Relaxed surfaces of Bi3Li8Rb4 (P-3m1)

Miller indices refer to the conventional cell with roughly a = 4.8 Å, c = 27.0 Å. A slab's termination, or an adsorbate's site, needn't be the most stable one. Unless it was free, the lattice is the bulk crystal's, which may come from another functional.

A (0001) slab (3 Bi, 8 Li and 4 Rb atoms), relaxed in r2SCAN+rVV10 with the first 10 atoms held:
15
Lattice="4.7886 0 0 -2.3943 4.1471 0 0 0 38.2675" pbc="T T F"
Li 0 2.765 13.117
Li 2.394 1.382 13.723
Bi 0 0 14.82
Li 0 2.765 15.917
Li 2.394 1.382 16.522
Li 0 0 17.825
Bi 0 2.765 18.791
Li 2.394 1.382 19.226
Rb 0 0 21.69
Rb 0 2.765 26.01
Rb 0 0 7.95
Li 0 2.765 10.414
Bi 2.394 1.382 10.848
Li 0 0 11.815
Rb 2.394 1.382 30.318

A (01-11) slab (9 Bi, 24 Li and 12 Rb atoms), relaxed in r2SCAN+rVV10:
45
Lattice="4.7886 0 0 -2.3943 27.0086 0 0 0 28.2067" pbc="T T F"
Li 2.394 23.037 8.047
Rb 0 6.406 8.594
Li 2.394 1.579 8.873
Li 0 25.575 8.986
Rb 2.394 10.929 9.341
Bi 0 22.841 9.394
Bi 0 0.042 9.944
Li 0 2.827 9.924
Rb 0 15.428 10.13
Bi 2.394 4.1 10.554
Rb 2.394 20.171 10.573
Li 2.394 24.055 10.576
Li 2.394 1.228 11.378
Li 0 25.33 11.789
Li 0 4.812 11.934
Li 0 22.707 12.173
Li 0 2.154 12.73
Li 2.394 26.406 12.789
Rb 2.394 7.475 12.937
Li 2.394 3.636 13.528
Bi 2.394 23.582 13.463
Rb 0 11.866 13.773
Bi 2.394 0.637 14.103
Rb 2.394 16.416 14.434
Bi 0 4.7 14.744
Li 0 24.646 14.679
Rb 0 20.807 15.269
Li 0 1.876 15.417
Li 2.394 26.129 15.477
Li 2.394 5.575 16.033
Li 2.394 23.47 16.273
Li 2.394 2.952 16.417
Li 2.394 0.046 16.829
Li 0 4.227 17.63
Rb 0 8.111 17.633
Bi 0 24.182 17.653
Rb 2.394 12.855 18.077
Bi 0 1.232 18.263
Li 2.394 25.455 18.283
Bi 2.394 5.441 18.813
Rb 0 17.353 18.865
Li 2.394 2.707 19.22
Li 0 26.704 19.334
Rb 2.394 21.876 19.612
Li 0 5.246 20.16

A (0001) slab (3 Bi, 8 Li and 4 Rb atoms), relaxed in r2SCAN+rVV10:
15
Lattice="4.7886 0 0 -2.3943 4.1471 0 0 0 38.2812" pbc="T T F"
Rb 2.394 1.382 7.95
Rb 0 0 12.271
Li 0 2.765 14.735
Bi 2.394 1.382 15.169
Li 0 0 16.136
Li 0 2.765 17.438
Li 2.394 1.382 18.044
Bi 0 0 19.141
Li 0 2.765 20.238
Li 2.394 1.382 20.843
Li 0 0 22.146
Bi 0 2.765 23.112
Li 2.394 1.382 23.547
Rb 0 0 26.01
Rb 0 2.765 30.331

A (01-12) slab (9 Bi, 24 Li and 12 Rb atoms), relaxed in r2SCAN+rVV10 with the first 21 atoms held:
45
Lattice="4.7886 0 0 0 27.9475 0 0 0 27.8981" pbc="T T F"
Li 2.394 26.732 11.814
Rb 2.394 7.791 11.91
Rb 0 12.327 11.948
Rb 2.394 16.851 11.99
Rb 0 21.387 12.028
Li 0 2.446 12.124
Li 2.394 24.15 12.616
Li 0 27.72 12.955
Li 2.394 4.1 13.057
Bi 0 24.975 13.808
Bi 2.394 1.231 13.949
Bi 0 5.434 14.09
Li 2.394 26.309 14.841
Li 0 2.689 14.944
Li 2.394 6.259 15.282
Li 0 0.015 15.774
Rb 0 9.022 15.87
Rb 2.394 13.558 15.908
Rb 0 18.082 15.95
Rb 2.394 22.618 15.988
Li 2.394 3.677 16.084
Rb 0 6.189 7.711
Rb 2.394 10.602 7.855
Li 0 23.402 8.644
Li 2.394 1.372 8.662
Li 2.394 26.289 9.077
Li 0 2.822 9.397
Bi 0 0.047 9.946
Bi 2.394 23.657 9.93
Bi 2.394 4.134 9.994
Li 0 25.078 10.87
Li 2.394 1.469 11.171
Li 0 5.052 11.283
Li 0 25.357 16.615
Li 2.394 0.992 16.727
Li 0 5.331 17.028
Bi 2.394 26.275 17.904
Bi 0 2.415 17.952
Bi 2.394 6.752 17.968
Li 0 27.587 18.501
Li 2.394 4.12 18.821
Li 2.394 1.09 19.236
Li 0 7.007 19.254
Rb 2.394 19.807 20.043
Rb 0 24.22 20.187

A (10-12) slab (9 Bi, 24 Li and 12 Rb atoms), relaxed in r2SCAN+rVV10 with the first 15 atoms held:
45
Lattice="4.7886 0 0 0 27.9475 0 0 0 27.1123" pbc="T T F"
Rb 0 9.045 11.91
Li 2.394 23.45 12.044
Li 0 0.408 12.121
Bi 0 20.873 12.691
Li 2.394 26.123 12.875
Rb 2.394 17.695 13.151
Rb 0 4.099 13.268
Li 0 23.618 13.544
Bi 2.394 0.921 13.728
Li 2.394 21.386 14.298
Li 0 26.291 14.375
Rb 2.394 12.748 14.509
Li 0 0.925 15.177
Li 0 19.638 15.202
Bi 2.394 24.255 15.19
Rb 2.394 10.19 7.733
Li 0 22.972 7.658
Li 2.394 1.487 8.416
Bi 2.394 22.145 8.739
Rb 0 19.324 8.781
Rb 2.394 5.234 8.949
Li 0 27.391 9.097
Bi 0 2.227 9.628
Li 2.394 24.812 9.553
Rb 0 14.075 10.139
Li 0 22.669 10.392
Li 2.394 27.48 10.754
Li 2.394 2.191 11.189
Li 2.394 20.861 11.227
Bi 0 25.53 11.222
Li 0 22.5 15.953
Li 2.394 27.078 16.101
Rb 2.394 7.782 16.249
Bi 2.394 19.442 16.71
Li 0 24.995 17.265
Li 2.394 22.484 17.365
Rb 2.394 2.689 17.468
Rb 0 16.562 17.466
Bi 0 27.797 17.718
Li 0 20.246 17.878
Rb 0 11.622 18.709
Li 2.394 27.252 18.892
Bi 0 22.668 19.16
Li 2.394 20.853 19.376
Li 2.394 23.743 19.998

A (11-23) slab (15 Bi, 40 Li and 20 Rb atoms), relaxed in r2SCAN+rVV10 with the first 31 atoms held:
75
Lattice="8.2942 0 0 4.1471 27.6381 0 0 0 28.719" pbc="T T F"
Bi 4.147 25.149 12.047
Li 6.912 26.208 12.333
Li 9.677 26.793 12.49
Rb 6.912 8.939 12.644
Rb 8.294 17.893 12.574
Li 8.294 0.413 12.828
Bi 2.765 1.346 13.08
Li 5.529 1.765 13.193
Li 11.059 20.272 13.214
Bi 5.529 20.692 13.327
Li 8.294 21.625 13.579
Rb 8.294 4.145 13.833
Rb 9.677 13.098 13.763
Li 11.059 22.883 13.917
Li 5.529 23.467 14.074
Bi 8.294 24.527 14.36
Li 11.059 25.586 14.645
Li 5.529 26.171 14.802
Rb 4.147 17.271 14.886
Rb 2.765 8.317 14.956
Li 8.294 27.428 15.14
Bi 6.912 0.724 15.392
Li 1.382 1.143 15.505
Li 6.912 19.65 15.526
Bi 9.677 20.069 15.639
Li 4.147 21.003 15.891
Rb 4.147 3.522 16.145
Rb 5.529 12.476 16.075
Li 6.912 22.261 16.229
Li 9.677 22.845 16.386
Bi 4.147 23.904 16.672
Rb 7.727 19.507 7.488
Li 11.257 21.149 8.704
Bi 5.437 22.063 8.701
Rb 9.476 14.707 8.772
Li 8.063 23.054 9.112
Li 5.708 24.71 9.417
Li 11.144 23.784 9.654
Bi 8.247 25.764 9.846
Rb 2.574 9.625 10.049
Li 10.82 26.817 9.985
Rb 4.199 18.382 10.311
Li 5.433 27.484 10.524
Li 4.341 0.837 10.576
Bi 6.986 1.83 10.715
Rb 4.785 4.772 10.775
Li 6.843 20.919 10.865
Bi 9.641 21.316 10.92
Li 1.211 2.6 11.123
Rb 5.479 13.603 11.189
Li 4.204 22.16 11.321
Li 6.825 23.57 11.655
Li 9.566 24.131 11.829
Li 7.023 24.923 16.89
Li 9.763 25.483 17.064
Li 4.09 26.893 17.398
Rb 6.963 7.812 17.53
Li 2.936 18.815 17.596
Bi 2.801 0.099 17.799
Li 5.598 0.496 17.854
Rb 7.656 16.644 17.944
Bi 5.455 19.585 18.004
Li 8.101 20.579 18.143
Li 11.155 21.569 18.195
Rb 8.242 3.034 18.408
Rb 9.867 11.79 18.67
Li 5.768 22.236 18.734
Bi 8.342 23.29 18.873
Li 5.444 25.269 19.065
Li 10.881 24.343 19.302
Li 8.525 26 19.607
Rb 2.965 6.709 19.947
Li 1.184 0.267 20.015
Bi 11.151 26.99 20.018
Rb 4.715 1.908 21.231

A (11-24) slab (15 Bi, 40 Li and 20 Rb atoms), relaxed in r2SCAN+rVV10 with the first 35 atoms held:
75
Lattice="8.2942 0 0 0 28.3548 0 0 0 29.5552" pbc="T T F"
Li 1.382 23.279 12.153
Rb 0 17.036 12.457
Bi 4.147 24.311 12.524
Rb 0 3.231 12.591
Li 6.912 25.344 12.894
Li 1.382 25.913 13.099
Rb 1.382 12.161 13.251
Li 2.765 19.355 13.289
Bi 5.529 19.764 13.436
Li 4.147 27.14 13.539
Li 0 20.674 13.763
Bi 6.912 28.049 13.865
Li 1.382 0.103 14.012
Rb 2.765 7.298 14.05
Li 2.765 21.9 14.203
Li 5.529 22.47 14.407
Rb 4.147 16.228 14.711
Rb 4.147 2.422 14.844
Bi 0 23.502 14.778
Li 2.765 24.535 15.148
Li 5.529 25.105 15.353
Rb 5.529 11.352 15.505
Li 6.912 18.547 15.543
Bi 1.382 18.956 15.69
Li 0 26.331 15.793
Li 4.147 19.865 16.016
Bi 2.765 27.24 16.119
Rb 6.912 6.489 16.304
Li 5.529 27.649 16.266
Li 6.912 21.091 16.456
Li 1.382 21.661 16.661
Rb 0 15.419 16.964
Bi 4.147 22.694 17.031
Rb 0 1.614 17.098
Li 6.912 23.726 17.402
Rb 7.692 19.12 7.427
Rb 1.021 14.409 8.395
Li 2.964 20.555 8.862
Bi 5.427 21.516 8.915
Li 8.068 22.461 9.424
Li 2.913 23.14 9.941
Li 5.73 24.057 9.908
Rb 4.224 17.711 10.238
Bi 8.253 25.104 10.385
Li 2.518 26.191 10.615
Rb 5.337 13.019 10.813
Li 6.84 20.199 10.987
Bi 1.349 20.576 11.084
Li 5.465 26.701 11.169
Li 0.176 27.762 11.315
Rb 6.882 8.314 11.539
Bi 2.759 0.438 11.585
Li 4.216 21.405 11.553
Li 5.292 1.009 11.997
Li 6.913 22.77 12.047
Li 1.381 24.234 17.508
Li 3.002 17.642 17.558
Rb 1.413 10.336 18.016
Bi 5.535 18.212 17.971
Li 4.078 25.6 18.003
Li 8.118 19.243 18.24
Li 2.829 20.304 18.386
Bi 6.946 26.429 18.471
Li 1.454 26.806 18.568
Rb 2.957 5.631 18.742
Li 5.776 20.813 18.94
Bi 0.041 21.901 19.17
Rb 4.07 0.94 19.317
Li 2.564 22.947 19.647
Li 5.381 23.865 19.615
Li 0.227 24.543 20.131
Bi 2.867 25.489 20.641
Li 5.331 26.45 20.693
Rb 7.274 4.241 21.16
Rb 0.602 27.885 22.128

A (11-24) slab (15 Bi, 40 Li and 20 Rb atoms), relaxed in r2SCAN+rVV10 with the first 35 atoms held:
75
Lattice="8.2942 0 0 0 28.3548 0 0 0 29.5552" pbc="T T F"
Li 1.382 23.279 12.153
Rb 0 17.036 12.457
Bi 4.147 24.311 12.524
Rb 0 3.231 12.591
Li 6.912 25.344 12.894
Li 1.382 25.913 13.099
Rb 1.382 12.161 13.251
Li 2.765 19.355 13.289
Bi 5.529 19.764 13.436
Li 4.147 27.14 13.539
Li 0 20.674 13.763
Bi 6.912 28.049 13.865
Li 1.382 0.103 14.012
Rb 2.765 7.298 14.05
Li 2.765 21.9 14.203
Li 5.529 22.47 14.407
Rb 4.147 16.228 14.711
Rb 4.147 2.422 14.844
Bi 0 23.502 14.778
Li 2.765 24.535 15.148
Li 5.529 25.105 15.353
Rb 5.529 11.352 15.505
Li 6.912 18.547 15.543
Bi 1.382 18.956 15.69
Li 0 26.331 15.793
Li 4.147 19.865 16.016
Bi 2.765 27.24 16.119
Rb 6.912 6.489 16.304
Li 5.529 27.649 16.266
Li 6.912 21.091 16.456
Li 1.382 21.661 16.661
Rb 0 15.419 16.964
Bi 4.147 22.694 17.031
Rb 0 1.614 17.098
Li 6.912 23.726 17.402
Rb 7.7 18.993 7.625
Li 2.986 20.583 8.863
Bi 5.443 21.517 8.908
Rb 2.33 9.749 9.291
Li 8.075 22.458 9.411
Li 2.913 23.164 9.941
Li 5.737 24.067 9.893
Rb 4.112 17.647 10.291
Rb 5.876 13.088 10.435
Bi 8.261 25.097 10.385
Li 2.521 26.192 10.618
Li 6.817 20.188 10.996
Bi 1.343 20.552 11.059
Li 5.454 26.714 11.175
Li 0.177 27.76 11.314
Rb 6.629 8.176 11.54
Li 4.215 21.4 11.546
Bi 2.761 0.433 11.586
Li 5.291 1.024 11.998
Li 6.899 22.773 12.035
Li 1.395 24.232 17.52
Li 3.004 17.626 17.558
Rb 1.665 10.474 18.015
Bi 5.534 18.217 17.969
Li 4.079 25.605 18.009
Li 8.117 19.244 18.241
Li 2.84 20.291 18.38
Bi 6.952 26.453 18.496
Li 1.477 26.817 18.559
Li 5.774 20.813 18.937
Rb 2.418 5.562 19.121
Bi 0.033 21.908 19.171
Rb 4.182 1.003 19.264
Li 5.381 23.841 19.614
Li 2.557 22.938 19.662
Li 0.219 24.547 20.144
Rb 5.964 8.901 20.264
Bi 2.852 25.487 20.647
Li 5.308 26.422 20.692
Rb 0.594 28.012 21.93

A (11-25) slab (15 Bi, 40 Li and 20 Rb atoms), relaxed in r2SCAN+rVV10 with the first 43 atoms held:
75
Lattice="8.2942 0 0 4.1471 29.2504 0 0 0 30.2617" pbc="T T F"
Li 6.912 21.817 12.25
Rb 8.294 16.123 12.319
Bi 11.059 27.974 12.387
Li 9.677 22.37 12.497
Li 5.529 28.371 12.565
Rb 9.677 11.2 12.735
Bi 4.147 23.371 12.946
Rb 2.765 6.291 13.157
Li 2.765 18.371 13.328
Li 6.912 24.372 13.395
Bi 5.529 18.767 13.505
Rb 4.147 1.368 13.573
Li 9.677 24.924 13.643
Li 8.294 19.649 13.901
Li 4.147 26.113 14.176
Li 11.059 20.838 14.434
Rb 4.147 15.143 14.504
Bi 6.912 26.994 14.572
Li 5.529 21.39 14.682
Li 9.677 27.391 14.75
Rb 5.529 10.22 14.92
Bi 8.294 22.391 15.131
Rb 6.912 5.311 15.342
Li 6.912 17.391 15.512
Li 11.059 23.392 15.58
Bi 9.677 17.787 15.69
Rb 8.294 0.388 15.758
Li 5.529 23.944 15.828
Li 4.147 18.669 16.086
Li 8.294 25.133 16.361
Li 6.912 19.858 16.619
Rb 8.294 14.163 16.688
Bi 11.059 26.014 16.756
Li 9.677 20.41 16.866
Li 5.529 26.411 16.934
Rb 1.382 9.241 17.105
Bi 4.147 21.411 17.315
Rb 2.765 4.331 17.526
Li 2.765 16.411 17.697
Li 6.912 22.412 17.764
Bi 5.529 16.807 17.875
Rb 8.294 28.659 17.943
Li 9.677 22.964 18.012
Rb 7.698 18.419 7.64
Li 2.968 19.988 8.978
Bi 5.454 20.85 9.13
Li 8.092 21.768 9.667
Rb 5.574 12.45 10.152
Rb 4.076 16.959 10.185
Li 11.205 22.461 10.297
Li 5.75 23.326 10.261
Rb 6.832 7.605 10.836
Bi 8.267 24.329 10.863
Li 6.822 19.34 11.093
Bi 9.635 19.747 11.189
Li 10.819 25.452 11.195
Li 4.211 20.545 11.743
Li 5.472 25.765 11.771
Li 8.492 26.904 12.013
Li 8.096 17.878 18.249
Li 2.822 19.016 18.491
Li 4.084 24.237 18.519
Li 5.769 19.329 19.066
Bi 6.953 25.035 19.073
Li 9.767 25.441 19.169
Rb 5.61 7.926 19.425
Bi 8.321 20.453 19.399
Li 10.838 21.456 20.001
Li 5.383 22.32 19.965
Rb 6.867 3.081 20.11
Rb 4.218 27.822 20.077
Li 8.497 23.014 20.595
Bi 11.134 23.932 21.132
Li 5.326 24.794 21.284
Rb 8.89 26.362 22.622

A (11-26) slab (15 Bi, 40 Li and 20 Rb atoms), relaxed in r2SCAN+rVV10 with the first 47 atoms held:
75
Lattice="8.2942 0 0 0 30.3092 0 0 0 30.8454" pbc="T T F"
Rb 1.382 10.242 12.227
Rb 0 15.181 12.167
Rb 2.765 5.314 12.294
Li 6.912 20.866 12.508
Li 0 26.146 12.63
Li 1.382 21.399 12.794
Bi 2.765 26.997 13.089
Li 2.765 17.351 13.334
Bi 4.147 22.365 13.314
Li 5.529 27.38 13.294
Bi 5.529 17.733 13.54
Li 6.912 23.331 13.834
Li 0 18.584 13.998
Li 1.382 23.864 14.121
Rb 5.529 9.107 14.335
Rb 4.147 14.046 14.275
Rb 6.912 4.179 14.402
Rb 0 29.549 14.462
Li 2.765 19.731 14.616
Li 4.147 25.011 14.739
Li 5.529 20.264 14.903
Bi 6.912 25.862 15.197
Li 6.912 16.216 15.443
Bi 0 21.23 15.423
Li 1.382 26.245 15.403
Bi 1.382 16.598 15.649
Li 2.765 22.196 15.943
Li 4.147 17.449 16.107
Li 5.529 22.729 16.23
Rb 1.382 7.972 16.443
Rb 0 12.912 16.383
Rb 2.765 3.045 16.51
Rb 4.147 28.414 16.571
Li 6.912 18.596 16.724
Li 0 23.876 16.847
Li 1.382 19.13 17.011
Bi 2.765 24.727 17.305
Bi 4.147 20.095 17.531
Li 5.529 25.11 17.511
Li 2.765 15.081 17.551
Bi 5.529 15.464 17.757
Li 6.912 21.061 18.051
Li 0 16.315 18.215
Li 1.382 21.594 18.338
Rb 6.912 1.91 18.619
Rb 5.529 6.837 18.552
Rb 0 27.279 18.679
Rb 7.772 17.994 7.599
Li 3.006 19.193 9.146
Bi 5.456 20.138 9.335
Li 8.092 21.043 9.945
Rb 6.65 7.194 10.047
Rb 4.13 16.043 10.098
Li 2.929 21.626 10.595
Li 5.739 22.522 10.649
Li 6.822 18.48 11.167
Bi 1.339 18.886 11.309
Bi 8.227 23.517 11.321
Li 2.439 24.627 11.689
Li 4.212 19.627 11.917
Li 5.41 24.835 12.308
Li 2.884 17.626 18.537
Li 4.082 22.834 18.929
Li 5.855 17.834 19.157
Bi 0.067 18.944 19.524
Bi 6.955 23.575 19.536
Li 1.473 23.981 19.679
Li 2.555 19.939 20.196
Li 5.365 20.835 20.25
Rb 4.164 26.418 20.747
Rb 1.644 4.958 20.798
Li 0.202 21.418 20.901
Bi 2.838 22.322 21.51
Li 5.288 23.267 21.699
Rb 0.523 24.467 23.246

A (11-25) slab (15 Bi, 40 Li and 20 Rb atoms), relaxed in r2SCAN+rVV10 with the first 43 atoms held:
75
Lattice="8.2942 0 0 4.1471 29.2504 0 0 0 30.2617" pbc="T T F"
Li 6.912 21.817 12.25
Rb 8.294 16.123 12.319
Bi 11.059 27.974 12.387
Li 9.677 22.37 12.497
Li 5.529 28.371 12.565
Rb 9.677 11.2 12.735
Bi 4.147 23.371 12.946
Rb 2.765 6.291 13.157
Li 2.765 18.371 13.328
Li 6.912 24.372 13.395
Bi 5.529 18.767 13.505
Rb 4.147 1.368 13.573
Li 9.677 24.924 13.643
Li 8.294 19.649 13.901
Li 4.147 26.113 14.176
Li 11.059 20.838 14.434
Rb 4.147 15.143 14.504
Bi 6.912 26.994 14.572
Li 5.529 21.39 14.682
Li 9.677 27.391 14.75
Rb 5.529 10.22 14.92
Bi 8.294 22.391 15.131
Rb 6.912 5.311 15.342
Li 6.912 17.391 15.512
Li 11.059 23.392 15.58
Bi 9.677 17.787 15.69
Rb 8.294 0.388 15.758
Li 5.529 23.944 15.828
Li 4.147 18.669 16.086
Li 8.294 25.133 16.361
Li 6.912 19.858 16.619
Rb 8.294 14.163 16.688
Bi 11.059 26.014 16.756
Li 9.677 20.41 16.866
Li 5.529 26.411 16.934
Rb 1.382 9.241 17.105
Bi 4.147 21.411 17.315
Rb 2.765 4.331 17.526
Li 2.765 16.411 17.697
Li 6.912 22.412 17.764
Bi 5.529 16.807 17.875
Rb 8.294 28.659 17.943
Li 9.677 22.964 18.012
Rb 7.664 18.624 7.385
Rb 9.365 13.966 8.017
Li 2.954 19.917 8.988
Bi 5.432 20.856 9.14
Li 8.087 21.765 9.68
Rb 4.228 16.982 10.145
Rb 5.387 12.196 10.331
Li 11.215 22.418 10.292
Li 5.744 23.327 10.266
Bi 8.261 24.333 10.863
Li 6.846 19.35 11.077
Bi 9.642 19.761 11.219
Li 10.818 25.444 11.196
Li 4.211 20.542 11.754
Li 5.478 25.763 11.768
Li 8.493 26.906 12.012
Li 8.095 17.875 18.25
Li 2.816 19.019 18.494
Li 4.084 24.239 18.508
Bi 6.947 25.021 19.042
Li 5.77 19.338 19.066
Li 9.743 25.431 19.184
Bi 8.328 20.449 19.399
Rb 7.054 3.335 19.931
Li 10.844 21.455 19.996
Li 5.374 22.363 19.97
Rb 4.066 27.8 20.117
Li 8.501 23.016 20.582
Bi 11.156 23.926 21.122
Li 5.34 24.864 21.273
Rb 3.076 1.565 22.244
Rb 8.924 26.157 22.877
